Relaxed structures: Fm-3m Pt(100) on P4/nmm PrOBr(001)

9 cells of Pt(100) on 4 of PrOBr(001), with [01-1] along [100]; the film is strained by −1.7% and −1.7% in the plane and +2.7% along its normal. The learned potential PET-MAD placed the film on the substrate, for up to three pairs of terminations. DFT then relaxed up to 6 Å on each side of the interface, with the rest of the substrate held and the rest of the film rigid, and the same atoms of each slab alone.

The interface (Br24O24Pr24Pt54), relaxed in r2SCAN+rVV10:
126
Lattice="8.2046 0 0 0 8.2046 0 0 0 46.08" pbc="T T F"
Br 2.051 0.002 6.712
Br 6.154 0.002 6.712
Br 2.051 4.104 6.712
Br 6.154 4.104 6.712
Pr 0.004 2.05 8.315
Pr 4.106 2.05 8.315
Pr 0.004 6.153 8.315
Pr 4.106 6.153 8.315
O 0.007 0.002 9.53
O 4.109 0.002 9.53
O 2.056 2.052 9.528
O 6.158 2.052 9.528
O 0.007 4.104 9.53
O 4.109 4.104 9.53
O 2.056 6.154 9.528
O 6.158 6.154 9.528
Pr 2.051 0.002 10.748
Pr 6.153 0.002 10.748
Pr 2.051 4.105 10.748
Pr 6.153 4.105 10.748
Br 0 2.051 12.257
Br 4.102 2.051 12.257
Br 0 6.153 12.257
Br 4.102 6.153 12.257
Br 2.051 0 14.27
Br 6.153 0 14.27
Br 2.051 4.102 14.27
Br 6.153 4.102 14.27
Pr 0 2.051 15.761
Pr 4.102 2.051 15.761
Pr 0 6.153 15.761
Pr 4.102 6.153 15.761
O 0 0 16.947
O 4.102 0 16.947
O 2.051 2.051 16.947
O 6.153 2.051 16.947
O 0 4.102 16.947
O 4.102 4.102 16.947
O 2.051 6.153 16.947
O 6.153 6.153 16.947
Pr 2.051 0 18.132
Pr 6.153 0 18.132
Pr 2.051 4.102 18.132
Pr 6.153 4.102 18.132
Br 0 2.051 19.624
Br 4.102 2.051 19.624
Br 0 6.153 19.624
Br 4.102 6.153 19.624
Br 2.051 0 21.637
Br 6.153 0 21.637
Br 2.051 4.102 21.637
Br 6.153 4.102 21.637
Pr 4.114 2.039 23.119
Pr 8.192 2.039 23.12
Pr 4.114 6.166 23.12
Pr 8.192 6.166 23.12
O 4.116 0 24.343
O 8.189 0 24.344
O 2.05 2.036 24.266
O 6.153 2.037 24.343
O 4.117 4.103 24.266
O 8.188 4.103 24.266
O 2.05 6.17 24.266
O 6.153 6.168 24.344
Pr 2.051 4.102 25.436
Pr 2.051 0.001 25.498
Pr 6.152 4.102 25.498
Pr 6.152 0 25.571
Br 0.073 2.126 26.913
Br 4.026 2.126 26.913
Br 0.073 6.08 26.912
Br 4.027 6.08 26.912
Pt 6.138 0.008 29.433
Pt 0.651 2.727 29.403
Pt 3.419 2.727 29.401
Pt 0.651 5.495 29.404
Pt 3.419 5.495 29.402
Pt 0.67 0.008 29.529
Pt 3.4 0.008 29.527
Pt 6.138 2.746 29.528
Pt 6.138 5.476 29.529
Pt 2.037 4.11 31.363
Pt 2.036 1.405 31.487
Pt 4.771 1.375 31.488
Pt 7.504 1.375 31.49
Pt 4.742 4.111 31.487
Pt 7.535 4.11 31.487
Pt 2.036 6.816 31.487
Pt 4.771 6.847 31.489
Pt 7.504 6.846 31.491
Pt 0.672 0.008 33.479
Pt 3.399 0.008 33.479
Pt 6.138 0.008 33.511
Pt 6.138 2.747 33.479
Pt 0.679 2.753 33.492
Pt 3.393 2.753 33.492
Pt 0.679 5.467 33.492
Pt 3.393 5.467 33.492
Pt 6.138 5.474 33.479
Pt 2.036 1.375 35.498
Pt 4.771 1.375 35.498
Pt 7.505 1.375 35.498
Pt 2.036 4.11 35.498
Pt 4.771 4.11 35.498
Pt 7.505 4.11 35.498
Pt 2.036 6.845 35.498
Pt 4.771 6.845 35.498
Pt 7.505 6.845 35.498
Pt 0.668 0.007 37.51
Pt 3.403 0.007 37.51
Pt 6.138 0.007 37.51
Pt 0.668 2.742 37.51
Pt 3.403 2.742 37.51
Pt 6.138 2.742 37.51
Pt 0.668 5.477 37.51
Pt 3.403 5.477 37.51
Pt 6.138 5.477 37.51
Pt 2.036 1.377 39.473
Pt 4.771 1.377 39.473
Pt 7.505 1.377 39.473
Pt 2.036 4.112 39.473
Pt 4.771 4.112 39.473
Pt 7.505 4.112 39.473
Pt 2.036 6.847 39.473
Pt 4.771 6.847 39.473
Pt 7.505 6.847 39.473

The strained slab of Fm-3m Pt(100) alone (Pt54), relaxed in r2SCAN+rVV10:
54
Lattice="8.2046 0 0 0 8.2046 0 0 0 23.04" pbc="T T F"
Pt 0.666 0.004 6.526
Pt 3.401 0.006 6.526
Pt 6.136 0.004 6.526
Pt 0.667 2.739 6.525
Pt 3.402 2.741 6.525
Pt 6.136 2.739 6.525
Pt 0.667 5.473 6.526
Pt 3.401 5.476 6.526
Pt 6.136 5.474 6.526
Pt 2.034 1.373 8.507
Pt 4.769 1.373 8.507
Pt 7.504 1.372 8.507
Pt 2.035 4.107 8.507
Pt 4.769 4.108 8.507
Pt 7.504 4.106 8.507
Pt 2.034 6.842 8.508
Pt 4.769 6.843 8.508
Pt 7.504 6.841 8.508
Pt 0.667 0.004 10.512
Pt 3.402 0.005 10.512
Pt 6.137 0.004 10.512
Pt 0.667 2.739 10.512
Pt 3.402 2.74 10.512
Pt 6.137 2.739 10.512
Pt 0.667 5.474 10.513
Pt 3.402 5.474 10.513
Pt 6.137 5.474 10.512
Pt 2.034 1.371 12.522
Pt 4.769 1.371 12.522
Pt 7.504 1.371 12.522
Pt 2.034 4.106 12.522
Pt 4.769 4.106 12.522
Pt 7.504 4.106 12.522
Pt 2.034 6.841 12.522
Pt 4.769 6.841 12.522
Pt 7.504 6.841 12.522
Pt 0.666 0.003 14.535
Pt 3.401 0.003 14.535
Pt 6.136 0.003 14.535
Pt 0.666 2.738 14.535
Pt 3.401 2.738 14.535
Pt 6.136 2.738 14.535
Pt 0.666 5.473 14.535
Pt 3.401 5.473 14.535
Pt 6.136 5.473 14.535
Pt 2.034 1.373 16.498
Pt 4.769 1.373 16.498
Pt 7.504 1.373 16.498
Pt 2.034 4.108 16.498
Pt 4.769 4.108 16.498
Pt 7.504 4.108 16.498
Pt 2.034 6.843 16.498
Pt 4.769 6.843 16.498
Pt 7.504 6.843 16.498
